Relaxed crystal structures

Bi6O5F8 (P21/c), relaxed in r2SCAN:
{"group": "P2_1/c", "cell": {"a": 5.957, "b": 5.604, "c": 33.7, "beta": 89.98}, "sites": [["Bi", "4e", 0.2055, 0.2023, 0.3343], ["Bi", "4e", 0.2044, 0.7206, 0.5834], ["Bi", "4e", 0.2076, 0.726, 0.9171], ["Bi", "4e", 0.2162, 0.2325, 0.164], ["Bi", "4e", 0.2198, 0.2485, 0.4982], ["Bi", "4e", 0.2251, 0.7193, 0.7485], ["O", "4e", 0.0093, 0.5053, 0.4572], ["O", "4e", 0.0052, 0.513, 0.0434], ["O", "4e", 0.0033, 0.0151, 0.8711], ["O", "4e", 0.0183, 0.0113, 0.6274], ["O", "4e", 0.0123, 0.5077, 0.2115], ["F", "4e", 0.0224, 0.5046, 0.2904], ["F", "4e", 0.3581, 0.6777, 0.6821], ["F", "4e", 0.3743, 0.1641, 0.2464], ["F", "4e", 0.3649, 0.6771, 0.8259], ["F", "4e", 0.3798, 0.177, 0.104], ["F", "4e", 0.3817, 0.1492, 0.3951], ["F", "4e", 0.4365, 0.5787, 0.9668], ["F", "4e", 0.4728, 0.5713, 0.5366]]}

Bi3O2F5 (Pnma), relaxed in r2SCAN:
{"group": "Pnma", "cell": {"a": 5.547, "b": 17.622, "c": 6.014}, "sites": [["Bi", "4c", 0.2422, 0.25, 0.0405], ["Bi", "8d", 0.1965, 0.5989, 0.964], ["O", "8d", 0.0171, 0.1706, 0.2641], ["F", "4c", 0.323, 0.25, 0.5875], ["F", "8d", 0.0752, 0.02, 0.2132], ["F", "8d", 0.1566, 0.1268, 0.8487]]}

Bi2OF4 (C2/c), relaxed in r2SCAN:
{"group": "C2/c", "cell": {"a": 13.236, "b": 5.98, "c": 5.488, "beta": 115.07}, "sites": [["Bi", "8f", 0.1086, 0.2186, 0.1437], ["O", "4e", 0, 0.9817, 0.25], ["F", "8f", 0.0765, 0.3597, 0.5109], ["F", "8f", 0.2246, -0.013, 1.0075]]}

Bi7O6F9 (Aem2), relaxed in r2SCAN:
{"group": "Aem2", "cell": {"a": 5.861, "b": 41.15, "c": 5.728}, "sites": [["Bi", "4c", 0.2446, 0.25, 0], ["Bi", "8d", 0.1901, 0.1034, 0.0265], ["Bi", "8d", 0.2081, 0.1739, 0.5797], ["Bi", "8d", 0.2491, 0.029, 0.5906], ["O", "4a", 0, 0, 0.3299], ["O", "4b", 0.5, 0, 0.3025], ["O", "8d", 0.0031, 0.0764, 0.2787], ["O", "8d", 0.0159, 0.1484, 0.3124], ["F", "4c", 0.379, 0.25, 0.636], ["F", "8d", 0.0282, 0.2183, 0.2916], ["F", "8d", 0.3675, 0.1962, 0.9653], ["F", "8d", 0.3855, 0.1285, 0.6159], ["F", "8d", 0.4064, 0.0593, 0.9657]]}

Bi7O5F11 (C2), relaxed in r2SCAN:
{"group": "C2", "cell": {"a": 13.547, "b": 5.536, "c": 9.178, "beta": 95.73}, "sites": [["Bi", "2a", 0, 0, 0], ["Bi", "4c", 0.0693, 0.6078, 0.7119], ["Bi", "4c", 0.1251, 0.0232, 0.4206], ["Bi", "4c", 0.193, 0.5953, 0.1392], ["O", "2b", 0, 0.8096, 0.5], ["O", "4c", 0.0573, 0.8233, 0.2257], ["O", "4c", 0.107, 0.7295, 0.9499], ["F", "2b", 0, 0.3037, 0.5], ["F", "4c", 0.0578, 0.3321, 0.2169], ["F", "4c", 0.1418, 0.972, 0.6918], ["F", "4c", 0.179, 0.2434, 0.981], ["F", "4c", 0.1894, 0.6587, 0.4643], ["F", "4c", 0.2439, 0.9671, 0.2419]]}

BiF3 (Pnma), relaxed in r2SCAN:
{"group": "Pnma", "cell": {"a": 6.554, "b": 7.05, "c": 4.814}, "sites": [["Bi", "4c", 0.1373, 0.25, 0.0358], ["F", "4c", 0.4633, 0.25, 0.8759], ["F", "8d", 0.1641, 0.5593, 0.8592]]}

Bi5O4F7 (Aea2), relaxed in r2SCAN:
{"group": "Aea2", "cell": {"a": 12.201, "b": 27.995, "c": 5.542}, "sites": [["Bi", "8b", 0.1153, 0.1493, 0], ["Bi", "8b", 0.0936, 0.4506, 0.4475], ["Bi", "8b", 0.115, 0.0489, 0.4715], ["Bi", "8b", 0.1027, 0.3597, 0.9714], ["Bi", "8b", 0.1095, 0.2522, 0.3978], ["O", "4a", 0, 0, 0.1857], ["O", "4a", 0, 0, 0.6986], ["O", "8b", 0.0148, 0.0991, 0.7078], ["O", "8b", -0.0154, 0.3989, 0.7173], ["O", "8b", -0.0071, 0.2951, 0.6822], ["F", "8b", 0.0137, 0.1972, 0.6807], ["F", "8b", 0.1857, 0.2664, 0.0344], ["F", "8b", 0.1752, 0.3535, 0.3578], ["F", "8b", 0.196, 0.1799, 0.3694], ["F", "8b", 0.2456, 0.0981, 0.162], ["F", "8b", 0.1714, 0.4337, -0.0159], ["F", "8b", 0.1976, 0.0171, 0.8505]]}

BiF4 (I41/amd), relaxed in r2SCAN:
{"group": "I4_1/amd", "origin": 2, "cell": {"a": 6.933, "c": 5.93}, "sites": [["Bi", "4a", 0, 0.75, 0.125], ["F", "16h", 0, 0.0592, 0.1904]]}
